Relaxed point defects in Al2Te3 (P21/c)

Each is one defect in a periodic cell, named by the atoms that it adds and removes. Nearby atoms may have rearranged, and its site needn't be the most stable one. Unless it was free, the lattice is the bulk crystal's, which may come from another functional.

Se in place of one Al atom (Al31SeTe48, charge +1), relaxed in r2SCAN+rVV10:
80
Lattice="14.4102 0 0.0385 7.2051 -12.8949 0.0192 7.2248 0 -14.2924" pbc="T T T"
Te 15.143 -11.677 -12.97
Te 18.727 -9.437 -12.965
Te 25.845 -9.553 -12.869
Te 15.119 -7.539 -12.791
Te 22.337 -7.624 -12.595
Te 11.443 -1.014 -12.563
Te 22.194 -11.933 -12.452
Te 15.051 -3.287 -12.351
Te 11.354 -5.295 -12.304
Te 18.783 -0.946 -12.316
Te 18.604 -5.29 -12.249
Te 22.2 -3.263 -12.173
Al 17.582 -11.619 -12.031
Al 13.888 -9.67 -11.867
Al 24.756 -11.67 -11.699
Al 20.991 -9.697 -11.655
Al 13.924 -5.487 -11.643
Al 10.339 -7.611 -11.482
Al 17.47 -7.579 -11.504
Al 21.146 -5.514 -11.511
Se 14.885 -12.451 -10.087
Al 11.426 -1.149 -10.008
Al 22.046 -12.161 -9.8
Al 15.035 -3.255 -9.806
Al 18.572 -1.145 -9.766
Al 7.724 -3.231 -9.651
Al 18.533 -5.265 -9.576
Al 11.333 -5.213 -9.623
Te 17.679 -11.583 -9.317
Te 13.838 -10.192 -9.303
Te 20.487 -10.142 -9.1
Te 24.547 -11.734 -9.025
Te 13.893 -5.497 -8.964
Te 10.419 -7.549 -8.919
Te 17.363 -7.479 -8.944
Te 21.089 -5.551 -8.838
Te 10.175 -3.046 -8.573
Te 13.709 -1.292 -8.617
Te 17.354 -3.139 -8.506
Te 6.418 -1.298 -8.332
Te 15.106 -11.687 -5.607
Te 22.293 -11.696 -5.587
Te 11.487 -9.769 -5.649
Te 18.646 -9.767 -5.607
Te 7.761 -7.416 -5.307
Te 14.946 -7.403 -5.253
Te 11.426 -5.409 -5.303
Te 18.637 -5.428 -5.284
Te 7.818 -3.101 -5.191
Te 14.981 -3.119 -5.213
Te 4.139 -1.119 -5.163
Te 11.333 -1.099 -5.157
Al 10.321 -7.628 -4.608
Al 17.506 -7.621 -4.56
Al 6.714 -0.882 -4.493
Al 13.902 -0.9 -4.49
Al 10.245 -11.725 -4.354
Al 13.855 -9.68 -4.399
Al 21.039 -9.671 -4.411
Al 17.435 -11.728 -4.284
Al 11.39 -5.261 -2.748
Al 18.586 -5.255 -2.735
Al 14.994 -3.24 -2.664
Al 7.708 -7.312 -2.626
Al 14.913 -7.327 -2.572
Al 7.813 -3.216 -2.645
Al 4.117 -1.191 -2.488
Al 11.324 -1.194 -2.48
Te 13.867 -9.563 -1.855
Te 6.608 -9.523 -1.906
Te 10.266 -7.537 -1.939
Te 17.474 -7.521 -1.889
Te 10.234 -11.852 -1.804
Te 6.685 -0.951 -1.816
Te 13.893 -0.972 -1.817
Te 17.413 -11.891 -1.734
Te 6.527 -5.229 -1.493
Te 13.738 -5.241 -1.445
Te 2.941 -3.315 -1.443
Te 10.18 -3.313 -1.401

Se in place of one Al atom (Al31SeTe48, charge -1), relaxed in r2SCAN+rVV10:
80
Lattice="14.4102 0 0.0385 7.2051 -12.8949 0.0192 7.2248 0 -14.2924" pbc="T T T"
Te 18.882 -9.298 -12.959
Te 25.908 -9.591 -12.758
Te 15.144 -7.703 -12.727
Te 22.375 -7.608 -12.715
Se 17.432 -11.884 -12.546
Te 22.135 -11.888 -12.37
Te 14.975 -3.336 -12.351
Te 11.427 -1.256 -12.411
Te 18.546 -1.047 -12.427
Te 14.712 -12.167 -12.33
Te 11.41 -5.367 -12.309
Te 18.563 -5.278 -12.275
Te 22.245 -3.321 -12.307
Al 24.705 -11.699 -11.703
Al 13.877 -9.749 -11.554
Al 13.962 -5.598 -11.622
Al 21.133 -5.533 -11.617
Al 21.04 -9.589 -11.535
Al 10.291 -7.626 -11.473
Al 17.546 -7.636 -11.487
Al 18.608 -1.175 -9.866
Al 7.822 -3.203 -9.788
Al 15.003 -3.201 -9.797
Al 11.341 -1.107 -9.82
Al 15.062 -12.012 -9.669
Al 22.124 -11.969 -9.693
Al 11.336 -5.278 -9.629
Al 18.529 -5.253 -9.611
Te 24.709 -11.786 -9.033
Te 13.871 -9.805 -9.011
Te 21.08 -9.737 -8.983
Te 10.23 -7.494 -8.925
Te 17.452 -7.482 -8.931
Te 13.908 -5.479 -8.948
Te 21.095 -5.472 -8.937
Te 17.479 -11.916 -8.779
Te 10.195 -3.173 -8.554
Te 17.369 -3.127 -8.554
Te 6.533 -1.205 -8.621
Te 13.756 -1.193 -8.62
Te 11.471 -9.739 -5.706
Te 15.064 -11.684 -5.605
Te 22.272 -11.682 -5.616
Te 18.654 -9.746 -5.647
Te 7.741 -7.412 -5.303
Te 14.953 -7.407 -5.261
Te 11.423 -5.419 -5.305
Te 18.622 -5.418 -5.283
Te 7.788 -3.102 -5.222
Te 14.98 -3.108 -5.212
Te 4.134 -1.116 -5.226
Te 11.332 -1.104 -5.179
Al 10.305 -7.633 -4.613
Al 17.513 -7.628 -4.564
Al 6.691 -0.886 -4.519
Al 13.899 -0.884 -4.505
Al 10.243 -11.713 -4.416
Al 13.822 -9.677 -4.416
Al 21.022 -9.674 -4.407
Al 17.43 -11.719 -4.35
Al 11.38 -5.269 -2.755
Al 18.588 -5.254 -2.734
Al 7.786 -3.216 -2.676
Al 14.992 -3.224 -2.663
Al 7.703 -7.332 -2.625
Al 14.908 -7.332 -2.585
Al 11.321 -1.179 -2.511
Al 4.089 -1.145 -2.548
Te 10.208 -11.809 -1.872
Te 13.839 -9.553 -1.873
Te 6.614 -9.544 -1.897
Te 10.262 -7.545 -1.94
Te 17.47 -7.522 -1.888
Te 17.41 -11.865 -1.791
Te 6.659 -0.952 -1.836
Te 13.889 -0.952 -1.821
Te 6.535 -5.239 -1.489
Te 13.734 -5.234 -1.462
Te 2.954 -3.287 -1.466
Te 10.159 -3.306 -1.437

Se in place of one Al atom (Al31SeTe48, charge -3), loosely relaxed in r2SCAN+rVV10:
80
Lattice="14.4102 0 0.0385 7.2051 -12.8949 0.0192 7.2248 0 -14.2924" pbc="T T T"
Al 24.688 -11.986 -13.249
Te 18.657 -9.65 -12.787
Te 25.906 -9.593 -12.754
Te 15.067 -7.706 -12.751
Te 22.315 -7.696 -12.751
Te 18.705 -1.217 -12.477
Te 22.138 -12.061 -12.405
Te 11.357 -1.086 -12.393
Te 14.934 -11.977 -12.329
Te 11.345 -5.425 -12.272
Te 18.606 -5.409 -12.344
Te 14.969 -3.39 -12.329
Te 22.272 -3.419 -12.284
Al 17.499 -11.749 -11.658
Al 21.074 -9.76 -11.614
Al 13.913 -5.611 -11.601
Al 21.148 -5.619 -11.584
Al 13.809 -9.717 -11.504
Al 17.441 -7.656 -11.51
Al 10.227 -7.722 -11.442
Al 18.562 -1.047 -9.925
Al 7.805 -3.233 -9.774
Al 14.992 -3.206 -9.78
Al 11.423 -1.176 -9.834
Al 22.362 -11.988 -9.739
Al 18.502 -5.257 -9.669
Al 14.95 -12.013 -9.629
Al 11.294 -5.279 -9.602
Te 21.08 -9.84 -9.079
Te 17.521 -11.795 -8.99
Te 13.914 -9.763 -8.956
Te 17.368 -7.453 -8.974
Te 24.782 -11.809 -8.907
Te 10.193 -7.495 -8.894
Te 13.866 -5.483 -8.928
Te 21.056 -5.502 -8.915
Te 17.399 -3.11 -8.626
Te 6.514 -1.226 -8.632
Te 13.801 -1.151 -8.635
Te 10.178 -3.139 -8.505
Te 18.851 -9.343 -5.944
Te 22.417 -11.497 -5.583
Te 11.541 -9.694 -5.638
Te 15.277 -11.717 -5.47
Se 18.939 -12.489 -5.324
Te 14.985 -7.446 -5.321
Te 18.412 -5.195 -5.253
Te 14.904 -2.818 -5.261
Te 7.865 -7.244 -5.244
Te 11.543 -5.46 -5.21
Te 7.41 -3.238 -5.172
Te 4.124 -1.005 -5.186
Al 17.567 -7.561 -4.657
Te 10.783 -1.88 -4.697
Al 13.732 -0.589 -4.579
Al 21.008 -9.511 -4.534
Al 10.377 -7.633 -4.517
Al 6.732 -0.802 -4.548
Al 13.946 -9.766 -4.45
Al 10.284 -11.616 -4.339
Al 14.893 -7.265 -2.676
Al 11.356 -5.236 -2.67
Al 18.493 -5.193 -2.722
Al 14.926 -3.035 -2.726
Al 7.679 -7.285 -2.59
Al 7.705 -3.235 -2.637
Al 4.123 -1.122 -2.541
Al 11.162 -1.206 -2.26
Te 6.535 -9.494 -1.995
Te 17.436 -7.5 -1.953
Te 13.757 -9.426 -1.895
Te 13.79 -0.81 -1.856
Te 10.24 -11.805 -1.776
Te 10.232 -7.527 -1.846
Te 6.671 -0.937 -1.824
Te 17.315 -11.857 -1.538
Te 13.77 -5.133 -1.52
Te 2.877 -3.204 -1.471
Te 6.427 -5.235 -1.444
Te 10.019 -3.433 -1.263

Se in place of one Al atom (Al31SeTe48, charge -2, atomic moments summing to 0.6 μB), loosely relaxed in r2SCAN+rVV10:
80
Lattice="14.4102 0 0.0385 7.2051 -12.8949 0.0192 7.2248 0 -14.2924" pbc="T T T"
Te 25.817 -9.58 -12.728
Te 15.091 -7.672 -12.691
Te 22.269 -7.675 -12.703
Te 18.589 -9.768 -12.618
Te 12.411 -1.765 -12.563
Te 14.82 -11.845 -12.426
Te 22.063 -3.402 -12.381
Te 18.494 -1.063 -12.433
Se 9.948 -0.952 -12.432
Te 22.128 -11.869 -12.337
Te 11.373 -5.432 -12.337
Te 18.502 -5.422 -12.268
Te 15.198 -3.442 -12.27
Al 24.687 -11.712 -11.678
Al 13.931 -5.61 -11.585
Al 21.055 -5.624 -11.598
Al 13.788 -9.677 -11.514
Al 20.892 -9.635 -11.493
Al 10.191 -7.652 -11.454
Al 17.492 -7.782 -11.431
Al 11.2 -1.053 -10.294
Al 7.775 -3.183 -9.868
Al 18.655 -1.145 -9.879
Al 15.166 -11.873 -9.835
Al 22.131 -11.973 -9.651
Al 11.289 -5.228 -9.667
Al 15.02 -3.141 -9.694
Al 18.489 -5.262 -9.61
Te 24.725 -11.789 -9.01
Te 13.881 -9.767 -8.967
Te 17.587 -11.895 -8.93
Te 21.173 -9.698 -8.936
Te 10.201 -7.431 -8.906
Te 17.377 -7.442 -8.87
Te 13.851 -5.421 -8.926
Te 21.06 -5.44 -8.927
Te 10.188 -3.045 -8.754
Te 13.672 -1.153 -8.662
Te 6.616 -1.106 -8.73
Te 17.423 -3.094 -8.532
Te 18.671 -9.683 -5.652
Te 15.091 -11.613 -5.634
Te 22.303 -11.621 -5.562
Te 11.457 -9.697 -5.641
Te 7.755 -7.351 -5.253
Te 11.407 -5.366 -5.289
Te 14.961 -7.362 -5.239
Te 18.627 -5.355 -5.237
Te 7.797 -3.043 -5.241
Te 15.006 -3.042 -5.197
Te 4.144 -1.03 -5.171
Te 11.35 -1.044 -5.198
Al 10.313 -7.578 -4.551
Al 17.524 -7.576 -4.541
Al 6.723 -0.814 -4.536
Al 13.909 -0.828 -4.491
Al 17.447 -11.661 -4.36
Al 13.834 -9.632 -4.393
Al 21.023 -9.614 -4.376
Al 10.241 -11.651 -4.298
Al 11.384 -5.219 -2.737
Al 18.587 -5.196 -2.687
Al 7.8 -3.156 -2.691
Al 7.712 -7.271 -2.574
Al 14.904 -7.286 -2.564
Al 15.006 -3.159 -2.644
Al 4.124 -1.095 -2.49
Al 11.332 -1.118 -2.526
Te 6.612 -9.483 -1.865
Te 10.271 -7.485 -1.872
Te 17.466 -7.475 -1.861
Te 6.708 -0.873 -1.858
Te 17.425 -11.802 -1.801
Te 13.801 -9.491 -1.842
Te 13.89 -0.89 -1.803
Te 10.215 -11.791 -1.747
Te 6.549 -5.159 -1.461
Te 13.739 -5.18 -1.457
Te 2.961 -3.227 -1.418
Te 10.169 -3.241 -1.443

Se in place of one Al atom (Al31SeTe48, atomic moments summing to 0.6 μB), relaxed in r2SCAN+rVV10:
80
Lattice="14.4102 0 0.0385 7.2051 -12.8949 0.0192 7.2248 0 -14.2924" pbc="T T T"
Te 18.865 -9.43 -12.905
Te 25.882 -9.566 -12.779
Se 17.337 -11.893 -12.734
Te 15.141 -7.758 -12.744
Te 22.332 -7.644 -12.736
Te 22.192 -11.97 -12.353
Te 14.906 -3.319 -12.374
Te 11.442 -1.155 -12.398
Te 18.819 -0.909 -12.382
Te 14.646 -12.26 -12.275
Te 11.397 -5.36 -12.331
Te 18.56 -5.367 -12.304
Te 22.23 -3.354 -12.292
Al 24.734 -11.65 -11.657
Al 13.822 -9.767 -11.551
Al 13.956 -5.626 -11.648
Al 21.122 -5.571 -11.601
Al 21.094 -9.664 -11.517
Al 17.514 -7.695 -11.461
Al 10.258 -7.607 -11.484
Al 7.822 -3.242 -9.771
Al 14.973 -3.211 -9.816
Al 18.664 -1.162 -9.795
Al 11.324 -1.076 -9.783
Al 22.135 -12.014 -9.661
Al 15.05 -12.036 -9.596
Al 11.346 -5.271 -9.649
Al 18.52 -5.292 -9.632
Te 24.714 -11.793 -8.993
Te 13.83 -9.831 -9.011
Te 21.097 -9.77 -8.975
Te 13.915 -5.504 -8.972
Te 10.228 -7.478 -8.939
Te 17.442 -7.514 -8.914
Te 21.08 -5.507 -8.926
Te 17.495 -11.831 -8.841
Te 10.201 -3.168 -8.556
Te 17.363 -3.142 -8.61
Te 13.739 -1.217 -8.6
Te 6.569 -1.244 -8.548
Te 11.479 -9.705 -5.72
Te 15.071 -11.665 -5.593
Te 22.262 -11.669 -5.639
Te 18.656 -9.731 -5.639
Te 7.746 -7.396 -5.294
Te 14.955 -7.392 -5.253
Te 11.425 -5.397 -5.294
Te 18.625 -5.4 -5.281
Te 4.145 -1.12 -5.258
Te 7.804 -3.1 -5.207
Te 14.991 -3.097 -5.217
Te 11.329 -1.092 -5.18
Al 10.309 -7.612 -4.605
Al 17.517 -7.611 -4.559
Al 10.252 -11.708 -4.489
Al 6.699 -0.88 -4.527
Al 13.9 -0.874 -4.522
Al 13.819 -9.658 -4.412
Al 21.027 -9.662 -4.408
Al 17.437 -11.705 -4.341
Al 11.376 -5.245 -2.744
Al 18.586 -5.236 -2.731
Al 7.789 -3.201 -2.659
Al 14.993 -3.207 -2.668
Al 7.702 -7.324 -2.618
Al 14.908 -7.309 -2.58
Al 4.085 -1.131 -2.58
Al 11.317 -1.166 -2.512
Te 10.195 -11.786 -1.95
Te 6.617 -9.541 -1.897
Te 13.836 -9.534 -1.866
Te 10.264 -7.527 -1.93
Te 17.47 -7.505 -1.884
Te 17.406 -11.854 -1.783
Te 6.647 -0.934 -1.846
Te 13.889 -0.929 -1.838
Te 6.534 -5.232 -1.485
Te 13.733 -5.212 -1.46
Te 2.955 -3.259 -1.473
Te 10.161 -3.282 -1.414

Se in place of one Al atom (Al31SeTe48, charge +3), loosely relaxed in r2SCAN+rVV10:
80
Lattice="14.4102 0 0.0385 7.2051 -12.8949 0.0192 7.2248 0 -14.2924" pbc="T T T"
Te 18.803 -9.558 -13.047
Te 25.84 -9.496 -12.847
Te 15.085 -7.703 -12.846
Te 22.285 -7.662 -12.771
Te 14.461 -12.222 -12.425
Te 22.299 -12.018 -12.389
Te 18.561 -5.361 -12.395
Te 12.207 -1.721 -12.435
Te 19.07 -0.754 -12.405
Te 11.259 -5.399 -12.295
Te 22.259 -3.33 -12.29
Te 14.653 -3.158 -12.301
Se 17.425 -11.634 -12.137
Al 13.791 -5.691 -11.652
Al 24.79 -11.553 -11.648
Al 13.741 -9.68 -11.601
Al 21.11 -9.732 -11.607
Al 17.481 -7.661 -11.603
Al 21.131 -5.561 -11.634
Al 10.184 -7.66 -11.442
Al 11.58 -1.452 -9.913
Al 14.837 -12.098 -9.753
Al 7.834 -3.285 -9.77
Al 18.722 -1.133 -9.777
Al 22.178 -12.038 -9.698
Al 18.551 -5.373 -9.712
Al 11.29 -5.349 -9.601
Al 14.95 -3.229 -9.638
Te 17.545 -11.964 -9.546
Te 20.969 -9.866 -9.071
Te 13.943 -9.81 -9.058
Te 17.438 -7.596 -9.05
Te 24.752 -11.778 -8.99
Te 13.904 -5.564 -8.983
Te 21.093 -5.556 -8.957
Te 10.208 -7.566 -8.896
Te 17.424 -3.182 -8.702
Te 10.203 -3.202 -8.493
Te 6.604 -1.267 -8.505
Te 13.793 -1.194 -8.47
Te 18.625 -9.704 -5.664
Te 15.078 -11.613 -5.572
Te 22.277 -11.608 -5.576
Te 11.44 -9.688 -5.6
Te 7.718 -7.323 -5.26
Te 18.593 -5.365 -5.284
Te 14.91 -7.346 -5.195
Te 11.414 -5.336 -5.244
Te 7.761 -3.06 -5.195
Te 14.997 -3.044 -5.198
Te 4.106 -1.033 -5.169
Te 11.302 -1.043 -5.15
Al 17.488 -7.577 -4.565
Al 10.277 -7.543 -4.566
Al 6.681 -0.83 -4.51
Al 13.884 -0.829 -4.505
Al 13.797 -9.617 -4.363
Al 20.995 -9.596 -4.41
Al 10.208 -11.652 -4.311
Al 17.436 -11.645 -4.299
Al 11.35 -5.187 -2.693
Al 18.551 -5.205 -2.733
Al 7.664 -7.268 -2.586
Al 7.759 -3.152 -2.648
Al 14.976 -3.167 -2.65
Al 14.895 -7.254 -2.523
Al 4.081 -1.132 -2.494
Al 11.276 -1.112 -2.474
Te 6.579 -9.499 -1.895
Te 10.227 -7.463 -1.887
Te 17.465 -7.487 -1.885
Te 13.854 -9.519 -1.788
Te 6.651 -0.868 -1.829
Te 13.853 -0.895 -1.831
Te 10.127 -11.838 -1.747
Te 17.403 -11.78 -1.741
Te 6.489 -5.166 -1.468
Te 13.712 -5.159 -1.423
Te 2.925 -3.257 -1.436
Te 10.114 -3.22 -1.375

Se in place of one Al atom (Al31SeTe48, charge +2, atomic moments summing to 0.6 μB), loosely relaxed in r2SCAN+rVV10:
80
Lattice="14.4102 0 0.0385 7.2051 -12.8949 0.0192 7.2248 0 -14.2924" pbc="T T T"
Te 18.807 -9.524 -13.085
Te 25.882 -9.531 -12.841
Te 15.095 -7.678 -12.836
Te 22.304 -7.663 -12.781
Te 14.643 -12.197 -12.385
Te 22.284 -11.99 -12.407
Te 18.571 -5.332 -12.395
Te 19.014 -0.811 -12.427
Te 11.25 -5.402 -12.306
Te 22.269 -3.333 -12.288
Te 14.563 -3.102 -12.301
Te 12.115 -1.608 -12.344
Se 17.379 -11.49 -11.836
Al 24.801 -11.607 -11.682
Al 13.783 -5.666 -11.666
Al 13.807 -9.714 -11.605
Al 21.073 -9.714 -11.634
Al 17.518 -7.662 -11.634
Al 21.138 -5.565 -11.646
Al 10.205 -7.685 -11.469
Al 7.816 -3.29 -9.767
Al 11.517 -1.412 -9.808
Al 18.674 -1.162 -9.844
Al 14.854 -12.119 -9.696
Al 22.153 -12.033 -9.721
Al 18.535 -5.371 -9.72
Al 14.918 -3.221 -9.652
Al 11.273 -5.374 -9.612
Te 17.485 -12.034 -9.16
Te 20.943 -9.861 -9.092
Te 13.921 -9.825 -9.054
Te 17.438 -7.603 -9.075
Te 24.727 -11.803 -9.018
Te 13.888 -5.564 -8.996
Te 21.077 -5.568 -8.967
Te 10.206 -7.602 -8.92
Te 17.387 -3.195 -8.712
Te 10.178 -3.258 -8.477
Te 6.538 -1.296 -8.528
Te 13.795 -1.19 -8.456
Te 18.634 -9.697 -5.668
Te 15.083 -11.623 -5.609
Te 22.278 -11.607 -5.594
Te 11.442 -9.693 -5.645
Te 7.729 -7.33 -5.276
Te 18.607 -5.357 -5.292
Te 11.426 -5.347 -5.262
Te 14.929 -7.345 -5.242
Te 7.772 -3.06 -5.209
Te 15.003 -3.043 -5.203
Te 4.113 -1.038 -5.199
Te 11.317 -1.042 -5.166
Al 10.29 -7.556 -4.585
Al 17.498 -7.568 -4.577
Al 6.684 -0.831 -4.53
Al 13.895 -0.825 -4.513
Al 13.807 -9.615 -4.416
Al 21.003 -9.598 -4.416
Al 10.215 -11.656 -4.342
Al 17.435 -11.648 -4.323
Al 11.359 -5.191 -2.713
Al 18.56 -5.199 -2.74
Al 7.765 -3.152 -2.662
Al 14.984 -3.164 -2.654
Al 7.674 -7.267 -2.601
Al 14.898 -7.257 -2.567
Al 4.083 -1.115 -2.522
Al 11.289 -1.109 -2.487
Te 6.592 -9.494 -1.904
Te 13.849 -9.51 -1.855
Te 10.235 -7.466 -1.908
Te 17.463 -7.477 -1.898
Te 10.157 -11.811 -1.786
Te 17.396 -11.786 -1.768
Te 6.654 -0.871 -1.848
Te 13.865 -0.889 -1.836
Te 6.5 -5.168 -1.477
Te 13.722 -5.166 -1.445
Te 2.938 -3.243 -1.448
Te 10.125 -3.223 -1.398
